Relaxed structures from a DFT study of Br on Rh's site in Rh (Fm-3m)

They can include metastable forms and reference structures, such as a clean host or a free molecule. Learned potentials proposed many of the starting structures, and made any amorphous part.

A periodic cell (BrRh215), relaxed in r2SCAN:
216
Lattice="0 11.4064 11.4064 11.4064 0 11.4064 11.4064 11.4064 0" pbc="T T T"
Br 0 0 0
Rh 1.942 1.942 0
Rh 3.813 3.813 0
Rh 5.703 5.703 0
Rh 7.593 7.593 0
Rh 9.464 9.464 0
Rh 1.942 0 1.942
Rh 0 1.942 1.942
Rh 3.811 1.907 1.907
Rh 1.907 3.811 1.907
Rh 5.706 3.803 1.903
Rh 3.803 5.706 1.903
Rh 7.604 5.701 1.903
Rh 5.701 7.604 1.903
Rh 9.499 7.596 1.907
Rh 7.596 9.499 1.907
Rh 11.406 9.464 1.942
Rh 9.464 11.406 1.942
Rh 3.813 0 3.813
Rh 1.907 1.907 3.811
Rh 5.706 1.903 3.803
Rh 0 3.813 3.813
Rh 3.805 3.805 3.805
Rh 7.604 3.802 3.802
Rh 1.903 5.706 3.803
Rh 5.703 5.703 3.803
Rh 9.503 5.701 3.803
Rh 3.802 7.604 3.802
Rh 7.601 7.601 3.805
Rh 11.406 7.593 3.813
Rh 5.701 9.503 3.803
Rh 9.499 9.499 3.811
Rh 7.593 11.406 3.813
Rh 11.406 11.406 3.793
Rh 5.703 0 5.703
Rh 3.803 1.903 5.706
Rh 7.604 1.903 5.701
Rh 1.903 3.803 5.706
Rh 5.703 3.803 5.703
Rh 9.503 3.803 5.701
Rh 0 5.703 5.703
Rh 3.803 5.703 5.703
Rh 7.603 5.703 5.703
Rh 11.406 5.703 5.703
Rh 1.903 7.604 5.701
Rh 5.703 7.603 5.703
Rh 9.503 7.604 5.706
Rh 13.31 7.604 5.706
Rh 3.803 9.503 5.701
Rh 7.604 9.503 5.706
Rh 11.406 9.505 5.705
Rh 15.209 9.503 5.706
Rh 5.703 11.406 5.703
Rh 9.505 11.406 5.705
Rh 13.308 11.406 5.705
Rh 7.604 13.31 5.706
Rh 11.406 13.308 5.705
Rh 9.503 15.209 5.706
Rh 7.593 0 7.593
Rh 5.701 1.903 7.604
Rh 9.499 1.907 7.596
Rh 3.802 3.802 7.604
Rh 7.601 3.805 7.601
Rh 11.406 3.813 7.593
Rh 1.903 5.701 7.604
Rh 5.703 5.703 7.603
Rh 9.503 5.706 7.604
Rh 13.31 5.706 7.604
Rh 0 7.593 7.593
Rh 3.805 7.601 7.601
Rh 7.604 7.604 7.604
Rh 11.406 7.606 7.606
Rh 15.209 7.604 7.604
Rh 1.907 9.499 7.596
Rh 5.706 9.503 7.604
Rh 9.506 9.506 7.605
Rh 13.307 9.506 7.605
Rh 17.107 9.503 7.604
Rh 3.813 11.406 7.593
Rh 7.606 11.406 7.606
Rh 11.406 11.406 7.605
Rh 15.207 11.406 7.606
Rh 5.706 13.31 7.604
Rh 9.506 13.307 7.605
Rh 13.307 13.307 7.605
Rh 7.604 15.209 7.604
Rh 11.406 15.207 7.606
Rh 9.503 17.107 7.604
Rh 9.464 0 9.464
Rh 7.596 1.907 9.499
Rh 11.406 1.942 9.464
Rh 5.701 3.803 9.503
Rh 9.499 3.811 9.499
Rh 3.803 5.701 9.503
Rh 7.604 5.706 9.503
Rh 11.406 5.705 9.505
Rh 15.209 5.706 9.503
Rh 1.907 7.596 9.499
Rh 5.706 7.604 9.503
Rh 9.506 7.605 9.506
Rh 13.307 7.605 9.506
Rh 17.107 7.604 9.503
Rh 0 9.464 9.464
Rh 3.811 9.499 9.499
Rh 7.605 9.506 9.506
Rh 11.406 9.505 9.505
Rh 15.208 9.506 9.506
Rh 1.942 11.406 9.464
Rh 5.705 11.406 9.505
Rh 9.505 11.406 9.505
Rh 13.307 11.406 9.505
Rh 17.108 11.406 9.505
Rh 7.605 13.307 9.506
Rh 11.406 13.307 9.505
Rh 15.208 13.307 9.506
Rh 5.706 15.209 9.503
Rh 9.506 15.208 9.506
Rh 13.307 15.208 9.506
Rh 7.604 17.107 9.503
Rh 11.406 17.108 9.505
Rh 9.464 1.942 11.406
Rh 7.593 3.813 11.406
Rh 11.406 3.793 11.406
Rh 5.703 5.703 11.406
Rh 9.505 5.705 11.406
Rh 13.308 5.705 11.406
Rh 3.813 7.593 11.406
Rh 7.606 7.606 11.406
Rh 11.406 7.605 11.406
Rh 15.207 7.606 11.406
Rh 1.942 9.464 11.406
Rh 5.705 9.505 11.406
Rh 9.505 9.505 11.406
Rh 13.307 9.505 11.406
Rh 17.108 9.505 11.406
Rh 3.793 11.406 11.406
Rh 7.605 11.406 11.406
Rh 11.406 11.406 11.406
Rh 15.208 11.406 11.406
Rh 19.019 11.406 11.406
Rh 5.705 13.308 11.406
Rh 9.505 13.307 11.406
Rh 13.307 13.307 11.406
Rh 17.108 13.308 11.406
Rh 7.606 15.207 11.406
Rh 11.406 15.208 11.406
Rh 15.207 15.207 11.406
Rh 9.505 17.108 11.406
Rh 13.308 17.108 11.406
Rh 11.406 19.019 11.406
Rh 7.604 5.706 13.31
Rh 11.406 5.705 13.308
Rh 5.706 7.604 13.31
Rh 9.506 7.605 13.307
Rh 13.307 7.605 13.307
Rh 7.605 9.506 13.307
Rh 11.406 9.505 13.307
Rh 15.208 9.506 13.307
Rh 5.705 11.406 13.308
Rh 9.505 11.406 13.307
Rh 13.307 11.406 13.307
Rh 17.108 11.406 13.308
Rh 7.605 13.307 13.307
Rh 11.406 13.307 13.307
Rh 15.208 13.307 13.307
Rh 19.002 13.313 13.313
Rh 9.506 15.208 13.307
Rh 13.307 15.208 13.307
Rh 17.107 15.209 13.31
Rh 20.906 15.217 13.313
Rh 11.406 17.108 13.308
Rh 15.209 17.107 13.31
Rh 13.313 19.002 13.313
Rh 15.217 20.906 13.313
Rh 9.503 5.706 15.209
Rh 7.604 7.604 15.209
Rh 11.406 7.606 15.207
Rh 5.706 9.503 15.209
Rh 9.506 9.506 15.208
Rh 13.307 9.506 15.208
Rh 7.606 11.406 15.207
Rh 11.406 11.406 15.208
Rh 15.207 11.406 15.207
Rh 9.506 13.307 15.208
Rh 13.307 13.307 15.208
Rh 17.107 13.31 15.209
Rh 20.906 13.313 15.217
Rh 11.406 15.207 15.207
Rh 15.209 15.209 15.209
Rh 19.008 15.211 15.211
Rh 13.31 17.107 15.209
Rh 17.11 17.11 15.21
Rh 15.211 19.008 15.211
Rh 13.313 20.906 15.217
Rh 9.503 7.604 17.107
Rh 7.604 9.503 17.107
Rh 11.406 9.505 17.108
Rh 9.505 11.406 17.108
Rh 13.308 11.406 17.108
Rh 11.406 13.308 17.108
Rh 15.209 13.31 17.107
Rh 13.31 15.209 17.107
Rh 17.11 15.21 17.11
Rh 15.21 17.11 17.11
Rh 19.01 17.11 17.11
Rh 17.11 19.01 17.11
Rh 11.406 11.406 19.019
Rh 13.313 13.313 19.002
Rh 15.211 15.211 19.008
Rh 17.11 17.11 19.01
Rh 19.008 19.008 19.008
Rh 20.906 20.906 19.002
Rh 15.217 13.313 20.906
Rh 13.313 15.217 20.906
Rh 20.906 19.002 20.906
Rh 19.002 20.906 20.906
